Relaxed structures from a DFT study of an O vacancy near the interface of amorphous HfO2 on amorphous In2O3

They can include metastable forms and reference structures, such as a clean host or a free molecule. Learned potentials proposed many of the starting structures, and made any amorphous part.

A reaction's end (H2Hf40In52O157), relaxed in r2SCAN:
251
Lattice="11 0 0 0 11 0 0 0 26.2338" pbc="T T T"
O 10.894 9.476 0.034
O 0.178 4.471 0.21
Hf 7.722 8.124 0.202
O 5.882 9.425 0.163
Hf 5.445 5.596 0.273
O 9.543 7.118 0.255
In 9.896 0.268 0.531
O 1.099 0.754 0.609
O 7.858 0.848 0.623
O 3.721 6.474 0.646
In 1.613 5.872 0.812
O 2.887 9.786 1.148
O 2.939 3.11 1.153
In 6.063 0.184 1.335
In 0.802 2.855 1.425
In 4.356 8.333 1.519
O 6.404 7.268 1.642
O 8.577 9.348 1.655
O 9.897 1.978 1.841
In 7.898 2.935 1.943
In 10.547 8.361 1.986
H 3.751 0.86 2.072
O 5.622 4.724 2.052
O 5.927 2.05 2.214
O 1.329 7.348 2.32
In 1.824 10.931 2.549
O 1.048 4.677 2.69
H 3.937 0.78 2.796
In 4.284 3.268 2.756
O 8.351 4.807 2.824
O 5.741 10.171 3.164
O 1.303 1.827 3.3
O 0.019 10.116 3.256
In 6.668 5.945 3.421
In 7.58 9.088 3.447
O 4.131 7.59 3.465
In 10.199 5.344 3.682
O 9.629 7.446 3.677
In 10.105 1.316 3.878
O 8.04 2.039 3.921
In 2.333 6.502 3.975
O 3.412 4.544 4.261
O 4.417 2.021 4.548
O 2.676 10.503 4.511
In 6.326 0.894 4.587
O 10.306 3.326 4.604
In 1.471 3.537 4.593
O 6.966 7.577 4.655
O 7.997 10.492 4.91
In 4.268 9.027 4.97
O 0.856 5.536 5.244
O 6.435 4.927 5.331
In 0.854 9.675 5.327
In 8.293 3.514 5.532
O 2.239 8.004 5.538
O 10.643 0.513 5.726
O 9.132 5.458 5.716
In 8.936 7.501 5.725
In 4.789 3.728 5.83
In 3.212 0.896 6.108
O 5.102 10.707 6.119
O 6.71 2.321 6.232
O 1.824 2.571 6.397
O 10.345 8.873 6.56
In 8.97 10.533 6.73
O 4.688 7.954 6.771
In 10.72 4.994 7.053
In 6.125 6.322 7.068
O 4.265 5.236 7.26
In 2.829 6.894 7.283
O 7.6 7.93 7.261
O 4.204 2.354 7.428
O 9.633 3.103 7.373
In 0.308 1.6 7.521
O 1.856 10.851 7.511
In 5.988 1.371 7.904
O 1.632 5.149 7.999
In 5.781 9.309 8.034
O 7.395 10.772 8.132
O 10.119 6.541 8.342
O 10.132 0.101 8.446
In 2.949 3.639 8.511
O 7.331 5.135 8.564
In 0.312 9.241 8.672
O 1.755 7.762 8.808
O 4.68 10.949 9.001
In 8.267 7.144 9.157
O 5.978 7.572 9.195
O 1.528 2.164 9.318
In 8.693 3.458 9.306
In 2.636 0.323 9.571
O 6.609 2.388 9.627
In 0.737 6.044 9.739
O 10.524 4.297 9.803
O 9.52 8.859 9.763
In 8.61 10.811 10.033
In 6.043 4.515 10.141
O 4.04 4.212 10.152
O 1.298 10.038 10.502
O 9.342 1.805 10.642
In 5.565 0.813 10.879
O 6.648 9.993 10.856
In 0.359 2.885 11.057
In 5.693 7.967 11.233
O 3.581 1.101 11.328
O 7.874 4.274 11.254
O 7.917 7.29 11.258
O 3.584 7.41 11.284
O 1.654 4.746 11.488
O 0.447 7.154 11.475
O 5.745 5.845 11.774
In 2.002 8.596 11.84
In 9.677 8.267 11.867
In 3.657 5.393 11.95
O 9.016 10.293 12.1
In 8.275 2.593 12.401
O 6.722 1.202 12.515
O 0.972 1.624 12.729
O 10.236 3.699 12.829
In 7.701 5.805 12.769
In 3.059 2.204 13.018
In 0.243 5.52 12.966
O 4.434 3.694 13.123
O 5.825 8.686 13.235
In 7.185 10.265 13.233
In 10.537 0.04 13.256
O 0.194 9.07 13.32
O 9.515 6.778 13.45
O 3.105 9.057 13.559
O 9.281 1.593 13.996
O 7.218 3.548 14.135
O 1.581 3.985 14.218
O 3.994 6.085 14.178
O 3.652 1.006 14.598
Hf 0.127 2.682 14.588
O 6.726 6.058 14.587
Hf 4.518 8.1 14.731
O 8.7 9.248 14.719
Hf 5.392 4.357 14.788
O 0.801 6.476 14.752
In 2.238 10.426 14.82
O 6.901 0.379 15.145
O 0.506 0.564 15.114
Hf 10.447 8.051 15.127
Hf 2.432 5.53 15.523
Hf 7.944 2.244 15.578
O 9.694 3.684 15.623
O 1.203 8.844 15.748
O 3.591 3.869 15.922
O 6.136 8.435 15.899
O 3.855 9.771 16.092
Hf 4.931 0.637 16.179
O 5.908 2.636 16.223
O 9.262 6.574 16.292
O 3.346 7.194 16.349
Hf 7.16 6.864 16.435
Hf 8.089 10.111 16.479
O 9.136 0.875 16.566
O 0.895 2.461 16.588
O 5.701 5.387 16.701
O 10.078 9.47 16.911
Hf 9.414 4.769 17.272
Hf 0.092 0.751 17.357
O 8.05 3.265 17.44
O 1.74 5.077 17.369
Hf 2.291 8.539 17.396
O 6.25 10.736 17.471
O 3.677 1.19 17.617
Hf 2.577 3.136 17.619
O 7.865 8.396 17.763
O 1.55 10.433 17.87
Hf 6.251 4.01 17.974
O 7.66 5.639 18.235
O 0.666 7.514 18.152
O 4.414 3.454 18.532
O 10.618 4.466 18.782
Hf 9.919 8.638 18.782
O 8.475 10.407 18.806
O 1.514 1.682 18.938
O 10.102 1.551 19.003
Hf 6.575 9.685 19.106
O 3.181 9.046 19.23
Hf 2.936 0.164 19.347
Hf 1.225 5.842 19.361
O 5.849 7.845 19.391
O 2.145 3.903 19.617
O 3.167 6.284 19.57
O 9.101 7.181 19.886
O 4.976 10.741 19.888
Hf 0.258 2.932 20.085
O 6.153 4.481 20.065
Hf 7.17 6.412 20.193
O 10.512 9.885 20.236
Hf 8.955 0.606 20.391
O 7.213 1.791 20.549
Hf 4.103 3.665 20.492
Hf 4.046 7.666 20.535
O 0.559 7.411 20.689
O 3.673 1.703 20.776
O 7.187 10.24 21.05
O 0.314 4.926 21.171
O 1.945 10.744 21.199
O 9.598 2.495 21.28
O 8.451 5.144 21.276
Hf 5.634 0.779 21.508
O 5.511 6.648 21.547
Hf 0.868 9.095 21.729
Hf 7.463 3.489 21.768
Hf 9.92 6.536 21.823
O 3.226 4.746 21.934
O 1.109 2.465 21.962
O 7.84 7.612 21.961
O 5.399 2.857 22.111
O 2.82 8.037 22.093
O 9.343 0.122 22.336
O 10.038 8.534 22.643
O 4.278 10.918 22.715
Hf 2.488 1.052 22.777
Hf 8.07 9.561 22.855
Hf 1.336 4.456 22.988
Hf 10.266 1.795 23.207
O 6.504 4.774 23.174
O 0.622 6.446 23.265
O 8.221 2.726 23.421
Hf 6.597 6.779 23.385
O 6.795 0.31 23.516
Hf 4.476 4.448 23.551
O 6.187 8.811 23.603
O 3.065 2.817 23.741
O 0.842 0.596 23.8
O 1.178 9.021 23.835
O 10.73 3.675 23.902
O 9.151 6.301 23.874
Hf 2.653 7.284 24.048
O 4.655 6.443 24.093
O 2.564 5.223 24.422
Hf 5.054 10.26 24.509
Hf 10.485 7.872 24.681
O 8.593 9 24.792
O 3.161 0.418 24.861
O 9.414 1.136 24.936
O 3.546 8.903 24.946
Hf 7.484 1.762 25.025
In 9.46 4.755 25.297
O 6.909 6.529 25.45
O 5.011 3.934 25.469
O 5.502 1.078 25.636
O 1.301 7.398 25.647
Hf 1.817 10.068 25.561
In 3.695 2.256 25.707
O 7.928 3.55 26.083

A reaction's end (H2Hf40In52O157), relaxed in r2SCAN:
251
Lattice="11 0 0 0 11 0 0 0 26.2338" pbc="T T T"
O 10.887 9.48 0.034
O 0.186 4.481 0.21
Hf 7.729 8.111 0.205
O 5.878 9.42 0.169
Hf 5.458 5.577 0.296
O 9.544 7.116 0.257
In 9.918 0.285 0.538
O 1.12 0.75 0.623
O 7.878 0.884 0.647
O 3.739 6.468 0.654
In 1.63 5.873 0.813
O 2.945 3.194 1.123
O 2.845 9.722 1.171
In 6.106 0.165 1.346
H 3.717 0.339 1.334
In 0.823 2.869 1.423
In 4.378 8.322 1.541
O 6.412 7.24 1.646
H 3.941 0.995 1.659
O 8.564 9.35 1.657
O 9.923 1.994 1.845
In 7.9 2.929 1.954
In 10.552 8.376 1.991
O 5.632 4.679 2.064
O 5.923 1.998 2.3
O 1.318 7.339 2.325
In 1.851 10.944 2.575
O 1.047 4.682 2.698
In 4.257 3.24 2.77
O 8.354 4.802 2.833
O 5.717 10.121 3.148
O 1.363 1.849 3.291
O 0.026 10.137 3.253
In 6.663 5.926 3.432
O 4.137 7.57 3.477
In 7.58 9.072 3.457
In 10.203 5.348 3.682
O 9.624 7.456 3.679
In 10.12 1.319 3.873
O 8.062 2.03 3.922
In 2.33 6.504 3.978
O 3.413 4.553 4.266
In 6.298 0.906 4.546
O 2.683 10.499 4.509
O 4.382 2.025 4.563
O 10.321 3.323 4.606
In 1.478 3.548 4.605
O 6.965 7.56 4.665
O 7.967 10.494 4.907
In 4.279 9.03 4.963
O 6.435 4.92 5.34
O 0.853 5.545 5.253
In 0.858 9.677 5.338
In 8.296 3.503 5.53
O 2.24 8.008 5.539
O 10.642 0.513 5.722
O 9.133 5.45 5.713
In 8.939 7.492 5.733
In 4.785 3.728 5.835
In 3.21 0.898 6.105
O 5.101 10.712 6.114
O 6.7 2.315 6.211
O 1.819 2.575 6.409
O 10.338 8.877 6.557
In 8.958 10.537 6.716
O 4.688 7.954 6.767
In 10.717 4.989 7.057
In 6.124 6.323 7.063
O 4.263 5.238 7.264
In 2.827 6.894 7.281
O 7.598 7.929 7.263
O 4.201 2.353 7.435
O 9.625 3.097 7.371
In 0.302 1.597 7.522
O 1.849 10.846 7.501
In 5.987 1.363 7.886
O 1.63 5.15 8.002
In 5.778 9.307 8.031
O 7.392 10.768 8.13
O 10.114 6.543 8.337
O 10.124 0.098 8.439
In 2.942 3.635 8.511
O 7.327 5.136 8.562
In 0.303 9.238 8.669
O 1.75 7.763 8.805
O 4.677 10.944 8.995
In 8.261 7.142 9.158
O 5.973 7.572 9.195
O 1.523 2.158 9.319
In 8.686 3.455 9.303
In 2.634 0.318 9.565
O 6.607 2.386 9.612
In 0.732 6.046 9.738
O 10.52 4.295 9.792
O 9.515 8.857 9.764
In 8.607 10.81 10.029
In 6.036 4.514 10.136
O 4.034 4.207 10.153
O 1.293 10.037 10.498
O 9.339 1.804 10.639
In 5.566 0.814 10.866
O 6.646 9.993 10.855
In 0.354 2.887 11.054
O 7.867 4.272 11.249
In 5.688 7.966 11.232
O 3.582 1.096 11.321
O 7.913 7.288 11.258
O 3.579 7.41 11.284
O 1.647 4.747 11.485
O 0.441 7.154 11.474
O 5.74 5.843 11.771
In 1.997 8.597 11.839
In 3.651 5.392 11.948
In 9.671 8.268 11.869
O 9.013 10.296 12.098
In 8.271 2.593 12.398
O 6.715 1.205 12.509
O 0.971 1.627 12.728
O 10.231 3.7 12.825
In 7.696 5.803 12.768
In 3.061 2.197 13.008
In 0.239 5.521 12.966
O 4.426 3.694 13.123
O 5.821 8.688 13.232
In 7.178 10.269 13.228
In 10.533 0.043 13.254
O 0.19 9.072 13.317
O 9.511 6.778 13.45
O 3.101 9.06 13.557
O 9.277 1.595 13.994
O 7.215 3.552 14.132
O 1.573 3.993 14.219
O 3.991 6.087 14.178
O 3.65 1.009 14.597
Hf 0.124 2.684 14.586
O 6.722 6.061 14.586
O 0.799 6.482 14.75
Hf 4.515 8.102 14.73
O 8.697 9.251 14.717
Hf 5.387 4.36 14.787
In 2.235 10.429 14.818
O 6.897 0.382 15.142
O 0.503 0.567 15.112
Hf 10.444 8.054 15.126
Hf 2.428 5.534 15.522
Hf 7.941 2.248 15.576
O 9.691 3.686 15.621
O 1.2 8.849 15.747
O 3.587 3.873 15.921
O 6.133 8.438 15.898
O 3.852 9.775 16.09
Hf 4.929 0.639 16.178
O 5.905 2.639 16.222
O 9.26 6.576 16.291
O 3.342 7.197 16.347
Hf 7.157 6.867 16.433
Hf 8.086 10.114 16.476
O 9.133 0.879 16.565
O 0.893 2.463 16.587
O 5.698 5.39 16.699
O 10.076 9.474 16.909
Hf 9.412 4.772 17.271
Hf 0.088 0.754 17.356
O 8.047 3.268 17.438
O 1.736 5.079 17.369
Hf 2.288 8.543 17.394
O 6.248 10.74 17.472
O 3.676 1.192 17.619
Hf 2.575 3.139 17.619
O 7.864 8.4 17.759
O 1.547 10.438 17.87
Hf 6.25 4.014 17.972
O 7.658 5.643 18.233
O 0.663 7.517 18.151
O 4.413 3.458 18.531
O 10.616 4.468 18.782
Hf 9.916 8.641 18.779
O 8.476 10.411 18.805
O 1.513 1.685 18.939
O 10.1 1.555 19.003
Hf 6.576 9.688 19.106
O 3.177 9.052 19.227
Hf 2.935 0.167 19.348
Hf 1.224 5.844 19.36
O 5.849 7.847 19.384
O 2.144 3.905 19.616
O 3.164 6.29 19.567
O 9.096 7.188 19.887
O 4.975 10.736 19.896
Hf 0.258 2.935 20.086
O 6.153 4.482 20.064
Hf 7.168 6.415 20.194
O 10.513 9.887 20.233
Hf 8.957 0.607 20.393
Hf 4.104 3.665 20.49
Hf 4.046 7.673 20.53
O 7.216 1.792 20.552
O 0.555 7.411 20.687
O 3.676 1.704 20.775
O 7.192 10.24 21.05
O 0.314 4.926 21.173
O 1.944 10.749 21.204
O 9.601 2.495 21.284
O 8.455 5.144 21.268
Hf 5.638 0.781 21.512
O 5.51 6.655 21.54
Hf 0.866 9.097 21.726
Hf 7.466 3.493 21.768
Hf 9.919 6.537 21.822
O 3.225 4.745 21.932
O 1.11 2.464 21.964
O 7.84 7.609 21.965
O 5.402 2.859 22.111
O 2.817 8.044 22.087
O 9.351 0.121 22.338
O 10.037 8.534 22.643
O 4.277 10.934 22.728
Hf 2.489 1.056 22.783
Hf 8.071 9.562 22.855
Hf 1.338 4.459 22.989
Hf 10.27 1.795 23.21
O 6.505 4.784 23.162
O 0.628 6.449 23.263
O 8.226 2.737 23.426
Hf 6.586 6.788 23.385
O 6.801 0.314 23.511
Hf 4.478 4.454 23.547
O 6.183 8.821 23.598
O 3.071 2.817 23.741
O 0.851 0.602 23.816
O 1.174 9.025 23.832
O 10.736 3.673 23.907
O 9.162 6.298 23.878
Hf 2.654 7.289 24.042
O 4.646 6.453 24.07
O 2.568 5.225 24.422
Hf 5.061 10.27 24.515
Hf 10.486 7.87 24.68
O 8.587 8.989 24.792
O 3.173 0.42 24.899
O 9.415 1.13 24.937
O 3.545 8.912 24.939
Hf 7.49 1.772 25.027
In 9.467 4.755 25.303
O 6.898 6.526 25.448
O 5.033 3.934 25.456
O 5.531 1.087 25.64
O 1.306 7.404 25.647
Hf 1.813 10.059 25.559
In 3.711 2.27 25.707
O 7.93 3.557 26.094

A reaction's end (H2Hf40In52O157), relaxed in r2SCAN:
251
Lattice="11 0 0 0 11 0 0 0 26.2338" pbc="T T T"
O 7.769 3.629 -0.002
O 9.527 7.144 0.233
Hf 7.698 8.099 0.244
O 5.786 9.338 0.286
Hf 5.671 5.447 0.377
O 10.888 4.574 0.467
In 1.759 5.675 0.488
O 3.951 6.385 0.488
In 9.794 0.231 0.623
O 1.095 0.862 0.587
O 7.713 0.84 0.741
O 2.619 3.76 0.884
O 2.455 9.564 1.039
In 4.051 8.292 1.255
H 3.76 1.839 1.429
In 0.741 2.907 1.424
In 5.793 0.161 1.479
O 6.724 6.955 1.636
O 8.68 9.341 1.653
O 9.902 1.937 1.906
In 10.763 8.32 1.85
O 1.503 7.172 2.044
In 7.896 2.795 2.06
H 4.016 10.967 2.124
O 5.617 4.543 2.155
In 2.123 0.062 2.479
O 6.045 1.908 2.617
In 4.203 3.072 2.72
O 1.021 4.705 2.92
O 8.284 4.592 3.142
O 0.217 10.142 3.112
O 1.447 1.91 3.257
O 4.221 7.564 3.25
In 7.726 9.074 3.441
O 5.877 10.075 3.4
In 6.588 5.873 3.482
In 10.18 5.321 3.619
O 9.947 7.458 3.693
In 2.396 6.397 3.755
In 10.301 1.334 3.92
O 8.243 1.894 4.058
O 3.513 4.502 4.183
In 6.393 0.862 4.6
O 4.361 1.977 4.648
O 7.181 7.502 4.583
O 2.721 10.507 4.559
O 10.44 3.324 4.74
In 1.579 3.561 4.671
In 4.338 9.018 4.788
O 8.063 10.377 5.001
In 0.857 9.55 5.091
O 2.288 7.975 5.248
O 6.442 4.961 5.437
In 8.331 3.527 5.453
O 1.255 5.547 5.56
O 10.788 0.431 5.719
O 9.283 5.438 5.664
In 9.016 7.461 5.735
In 4.825 3.679 5.826
In 3.244 0.838 6.155
O 6.734 2.343 6.209
O 5.164 10.695 6.2
O 1.875 2.537 6.456
O 10.442 8.837 6.512
O 4.668 7.906 6.597
In 9.07 10.503 6.736
In 10.779 4.889 7.046
In 2.634 6.694 6.971
In 6.044 6.322 7.135
O 4.197 5.181 7.226
O 7.618 7.875 7.229
O 9.658 3.054 7.419
In 0.366 1.563 7.541
O 4.252 2.317 7.476
O 1.924 10.865 7.623
In 6.041 1.327 7.871
In 5.752 9.301 7.884
O 1.596 5.001 8.138
O 7.446 10.734 8.117
O 10.101 6.455 8.284
O 10.181 0.078 8.442
In 2.991 3.585 8.539
O 7.3 5.13 8.588
O 1.739 7.665 8.578
In 0.415 9.238 8.615
O 4.731 10.925 9.02
In 8.289 7.129 9.113
O 5.932 7.611 9.116
In 8.697 3.455 9.319
O 1.531 2.143 9.369
In 2.685 0.318 9.61
O 6.645 2.364 9.598
In 0.727 6.049 9.714
O 9.583 8.833 9.708
O 10.46 4.338 9.927
In 8.64 10.78 10.012
O 4.055 4.169 10.187
In 6.045 4.475 10.169
O 1.369 9.963 10.458
O 9.339 1.787 10.633
In 5.6 0.792 10.86
O 6.686 9.976 10.869
In 0.355 2.879 11.074
O 7.92 7.284 11.196
In 5.682 7.984 11.174
O 3.621 1.102 11.341
O 7.847 4.259 11.278
O 3.57 7.421 11.273
O 0.46 7.143 11.447
O 1.664 4.727 11.517
O 5.737 5.875 11.741
In 9.686 8.258 11.824
In 1.994 8.588 11.888
In 3.653 5.408 11.953
O 9.036 10.28 12.072
In 8.28 2.586 12.412
O 6.73 1.193 12.506
O 0.967 1.606 12.74
O 10.224 3.685 12.847
In 7.673 5.833 12.756
In 3.047 2.223 13.011
In 0.227 5.51 12.953
O 4.426 3.709 13.123
O 5.821 8.671 13.198
In 7.186 10.252 13.223
In 10.49 0.008 13.324
O 0.199 9.055 13.293
O 9.497 6.787 13.415
O 3.113 9.1 13.564
O 9.261 1.586 14.009
O 7.194 3.541 14.139
O 1.56 3.989 14.232
O 3.977 6.104 14.166
O 3.639 1.039 14.602
Hf 0.111 2.681 14.601
O 6.71 6.061 14.586
O 0.783 6.491 14.727
Hf 4.514 8.118 14.721
O 8.73 9.312 14.688
Hf 5.377 4.363 14.798
In 2.234 10.463 14.833
O 6.878 0.385 15.141
O 0.488 0.574 15.134
Hf 10.434 8.057 15.131
Hf 2.414 5.545 15.518
Hf 7.915 2.249 15.588
O 9.667 3.681 15.626
O 1.182 8.874 15.726
O 3.57 3.893 15.928
O 6.153 8.468 15.857
O 3.847 9.791 16.09
Hf 4.911 0.657 16.192
O 5.88 2.648 16.231
O 9.226 6.582 16.267
O 3.324 7.22 16.331
Hf 7.137 6.881 16.445
Hf 8.068 10.12 16.483
O 9.11 0.888 16.585
O 0.864 2.474 16.602
O 5.675 5.404 16.703
O 10.048 9.469 16.916
Hf 9.379 4.778 17.267
Hf 0.054 0.784 17.399
O 8.014 3.279 17.444
O 1.701 5.093 17.355
Hf 2.259 8.56 17.384
O 6.234 10.765 17.48
O 3.641 1.21 17.622
Hf 2.543 3.161 17.635
O 7.844 8.419 17.752
O 1.508 10.456 17.874
Hf 6.219 4.029 17.988
O 0.631 7.526 18.104
O 7.633 5.656 18.233
O 4.378 3.476 18.543
O 10.578 4.485 18.775
Hf 9.901 8.661 18.805
O 8.454 10.427 18.831
O 10.052 1.593 19.044
O 1.47 1.71 18.953
Hf 6.552 9.72 19.124
O 3.157 9.098 19.19
Hf 1.177 5.864 19.343
O 5.818 7.88 19.339
Hf 2.901 0.198 19.362
O 3.11 6.333 19.525
O 2.106 3.934 19.62
O 9.025 7.236 19.895
O 4.946 10.769 19.911
Hf 0.212 2.964 20.12
O 6.114 4.497 20.067
Hf 7.12 6.432 20.195
O 10.478 9.944 20.242
Hf 8.918 0.633 20.439
Hf 4.075 3.699 20.51
Hf 4.002 7.713 20.482
O 7.184 1.832 20.604
O 0.471 7.458 20.612
O 3.641 1.738 20.791
O 7.159 10.281 21.072
O 0.259 4.942 21.163
O 1.903 10.791 21.21
O 8.412 5.16 21.263
O 9.557 2.523 21.355
Hf 5.6 0.814 21.538
O 5.454 6.69 21.464
Hf 0.819 9.128 21.702
Hf 7.429 3.527 21.837
Hf 9.874 6.558 21.815
O 3.172 4.763 21.945
O 1.064 2.502 21.983
O 7.771 7.622 21.988
O 2.757 8.115 22.011
O 5.354 2.892 22.141
O 9.302 0.155 22.394
O 9.981 8.551 22.616
O 4.234 10.966 22.743
Hf 2.452 1.108 22.801
Hf 8.027 9.581 22.887
Hf 1.298 4.481 22.988
O 6.432 4.849 23.156
O 0.649 6.502 23.155
Hf 10.198 1.834 23.297
Hf 6.427 6.87 23.354
O 8.172 2.823 23.542
O 6.745 0.384 23.56
Hf 4.422 4.467 23.586
O 6.112 8.899 23.596
O 0.797 0.651 23.842
O 2.991 2.868 23.776
O 1.12 9.072 23.79
O 9.223 6.277 23.875
O 4.499 6.512 23.877
O 10.748 3.695 24.007
Hf 2.581 7.354 23.968
O 2.482 5.264 24.47
Hf 4.993 10.337 24.549
Hf 10.436 7.879 24.66
O 8.528 8.99 24.785
O 3.134 0.495 24.876
O 3.475 8.954 24.931
O 9.33 1.181 25.041
Hf 7.385 1.785 25.127
In 9.361 4.765 25.338
O 6.849 6.578 25.365
O 5.025 3.9 25.451
Hf 1.692 10.189 25.484
O 1.231 7.353 25.571
O 5.453 1.075 25.713
In 3.557 2.345 25.824
O 10.814 9.521 26.19

A reaction's end (H2Hf40In52O157), relaxed in r2SCAN:
251
Lattice="11 0 0 0 11 0 0 0 26.2338" pbc="T T T"
O 10.894 9.476 0.034
O 0.178 4.471 0.209
Hf 7.722 8.124 0.202
O 5.882 9.425 0.163
Hf 5.445 5.596 0.273
O 9.543 7.118 0.255
In 9.896 0.268 0.531
O 1.099 0.754 0.609
O 7.858 0.848 0.623
O 3.721 6.474 0.646
In 1.613 5.872 0.812
O 2.887 9.786 1.148
O 2.939 3.109 1.154
In 6.064 0.183 1.335
In 0.802 2.855 1.424
In 4.356 8.332 1.519
O 6.404 7.268 1.642
O 8.577 9.348 1.655
O 9.897 1.978 1.841
In 7.898 2.935 1.943
In 10.547 8.361 1.986
H 3.751 0.86 2.072
O 5.622 4.724 2.052
O 5.927 2.05 2.214
O 1.329 7.348 2.32
In 1.824 10.931 2.549
O 1.048 4.677 2.69
H 3.937 0.78 2.797
In 4.284 3.268 2.756
O 8.351 4.807 2.824
O 5.741 10.171 3.165
O 1.303 1.828 3.3
O 0.019 10.116 3.256
In 6.669 5.945 3.421
In 7.58 9.088 3.447
O 4.131 7.59 3.465
In 10.199 5.344 3.682
O 9.629 7.446 3.677
In 10.105 1.316 3.878
O 8.041 2.038 3.921
In 2.333 6.502 3.975
O 3.412 4.544 4.261
O 4.417 2.021 4.548
O 2.676 10.503 4.511
In 6.326 0.894 4.587
O 10.306 3.326 4.604
In 1.472 3.537 4.593
O 6.966 7.577 4.655
O 7.997 10.492 4.91
In 4.268 9.027 4.97
O 0.856 5.536 5.244
O 6.435 4.927 5.331
In 0.854 9.675 5.327
In 8.293 3.514 5.532
O 2.239 8.004 5.538
O 10.643 0.513 5.726
O 9.132 5.458 5.716
In 8.936 7.501 5.725
In 4.789 3.728 5.83
In 3.212 0.896 6.108
O 5.102 10.707 6.119
O 6.71 2.321 6.232
O 1.824 2.571 6.397
O 10.345 8.873 6.56
In 8.97 10.533 6.73
O 4.688 7.954 6.771
In 10.72 4.995 7.052
In 6.125 6.322 7.068
O 4.265 5.236 7.26
In 2.829 6.894 7.283
O 7.6 7.93 7.261
O 4.204 2.354 7.428
O 9.633 3.103 7.373
In 0.308 1.6 7.521
O 1.856 10.851 7.511
In 5.988 1.371 7.904
O 1.632 5.149 7.999
In 5.781 9.309 8.034
O 7.395 10.772 8.132
O 10.119 6.541 8.342
O 10.132 0.102 8.446
In 2.949 3.639 8.511
O 7.331 5.135 8.564
In 0.312 9.241 8.672
O 1.755 7.762 8.808
O 4.68 10.949 9.001
In 8.267 7.144 9.157
O 5.978 7.572 9.195
O 1.528 2.164 9.318
In 8.693 3.458 9.306
In 2.636 0.324 9.571
O 6.609 2.389 9.627
In 0.737 6.045 9.739
O 10.524 4.297 9.803
O 9.52 8.859 9.763
In 8.61 10.812 10.033
In 6.043 4.515 10.141
O 4.04 4.212 10.152
O 1.298 10.038 10.501
O 9.342 1.805 10.642
In 5.565 0.813 10.879
O 6.648 9.993 10.857
In 0.359 2.885 11.057
In 5.693 7.968 11.233
O 3.581 1.102 11.328
O 7.874 4.274 11.254
O 7.917 7.29 11.258
O 3.584 7.411 11.284
O 1.654 4.746 11.488
O 0.447 7.154 11.475
O 5.745 5.845 11.774
In 2.002 8.597 11.84
In 9.677 8.267 11.867
In 3.657 5.393 11.95
O 9.016 10.294 12.1
In 8.275 2.593 12.401
O 6.722 1.202 12.515
O 0.972 1.624 12.729
O 10.236 3.699 12.829
In 7.701 5.806 12.769
In 3.058 2.205 13.018
In 0.243 5.52 12.966
O 4.434 3.694 13.123
O 5.825 8.686 13.235
In 7.184 10.265 13.233
In 10.537 0.04 13.256
O 0.194 9.07 13.32
O 9.515 6.778 13.45
O 3.105 9.057 13.559
O 9.281 1.593 13.996
O 7.218 3.548 14.135
O 1.581 3.984 14.218
O 3.994 6.085 14.178
O 3.652 1.006 14.598
Hf 0.127 2.682 14.588
O 6.726 6.058 14.587
Hf 4.518 8.1 14.731
O 8.7 9.248 14.719
Hf 5.392 4.357 14.788
O 0.801 6.476 14.752
In 2.238 10.426 14.82
O 6.901 0.379 15.145
O 0.506 0.564 15.114
Hf 10.447 8.051 15.127
Hf 2.432 5.53 15.523
Hf 7.944 2.244 15.578
O 9.694 3.684 15.623
O 1.203 8.844 15.748
O 3.591 3.869 15.922
O 6.136 8.435 15.899
O 3.855 9.771 16.092
Hf 4.931 0.637 16.179
O 5.908 2.636 16.223
O 9.262 6.574 16.292
O 3.346 7.194 16.349
Hf 7.16 6.864 16.435
Hf 8.088 10.111 16.479
O 9.136 0.875 16.566
O 0.895 2.461 16.588
O 5.701 5.387 16.701
O 10.078 9.47 16.911
Hf 9.414 4.769 17.272
Hf 0.091 0.751 17.357
O 8.05 3.265 17.44
O 1.74 5.077 17.369
Hf 2.291 8.539 17.396
O 6.25 10.736 17.471
O 3.677 1.19 17.617
Hf 2.577 3.136 17.619
O 7.865 8.395 17.763
O 1.55 10.433 17.87
Hf 6.251 4.01 17.974
O 7.66 5.639 18.235
O 0.666 7.514 18.152
O 4.414 3.454 18.532
O 10.618 4.466 18.782
Hf 9.919 8.638 18.782
O 8.475 10.407 18.806
O 1.514 1.682 18.938
O 10.102 1.551 19.003
Hf 6.575 9.685 19.106
O 3.181 9.046 19.23
Hf 2.936 0.164 19.347
Hf 1.225 5.842 19.361
O 5.849 7.845 19.391
O 2.145 3.903 19.617
O 3.167 6.284 19.57
O 9.101 7.181 19.886
O 4.976 10.741 19.888
Hf 0.258 2.932 20.085
O 6.153 4.481 20.065
Hf 7.17 6.412 20.193
O 10.512 9.885 20.236
Hf 8.955 0.606 20.391
O 7.213 1.791 20.548
Hf 4.103 3.665 20.492
Hf 4.046 7.666 20.535
O 0.559 7.411 20.689
O 3.673 1.703 20.776
O 7.186 10.24 21.05
O 0.314 4.926 21.171
O 1.945 10.744 21.199
O 9.598 2.495 21.28
O 8.451 5.144 21.276
Hf 5.634 0.779 21.507
O 5.511 6.648 21.548
Hf 0.868 9.095 21.729
Hf 7.463 3.489 21.768
Hf 9.92 6.536 21.823
O 3.226 4.746 21.934
O 1.109 2.465 21.962
O 7.84 7.612 21.961
O 5.399 2.857 22.111
O 2.82 8.037 22.093
O 9.343 0.122 22.336
O 10.038 8.534 22.643
O 4.278 10.918 22.715
Hf 2.488 1.052 22.777
Hf 8.07 9.561 22.855
Hf 1.336 4.456 22.988
Hf 10.266 1.795 23.207
O 6.504 4.774 23.174
O 0.622 6.445 23.266
O 8.221 2.726 23.421
Hf 6.597 6.779 23.385
O 6.795 0.31 23.516
Hf 4.476 4.448 23.551
O 6.187 8.811 23.603
O 3.065 2.817 23.741
O 0.842 0.596 23.8
O 1.178 9.021 23.835
O 10.73 3.675 23.902
O 9.151 6.301 23.874
Hf 2.653 7.284 24.048
O 4.656 6.443 24.094
O 2.564 5.223 24.422
Hf 5.054 10.26 24.509
Hf 10.485 7.872 24.681
O 8.593 9 24.792
O 3.161 0.418 24.861
O 9.414 1.136 24.936
O 3.546 8.903 24.946
Hf 7.484 1.762 25.025
In 9.46 4.755 25.297
O 6.91 6.529 25.45
O 5.011 3.934 25.469
O 5.502 1.078 25.636
O 1.301 7.398 25.647
Hf 1.817 10.068 25.561
In 3.695 2.256 25.707
O 7.928 3.55 26.083
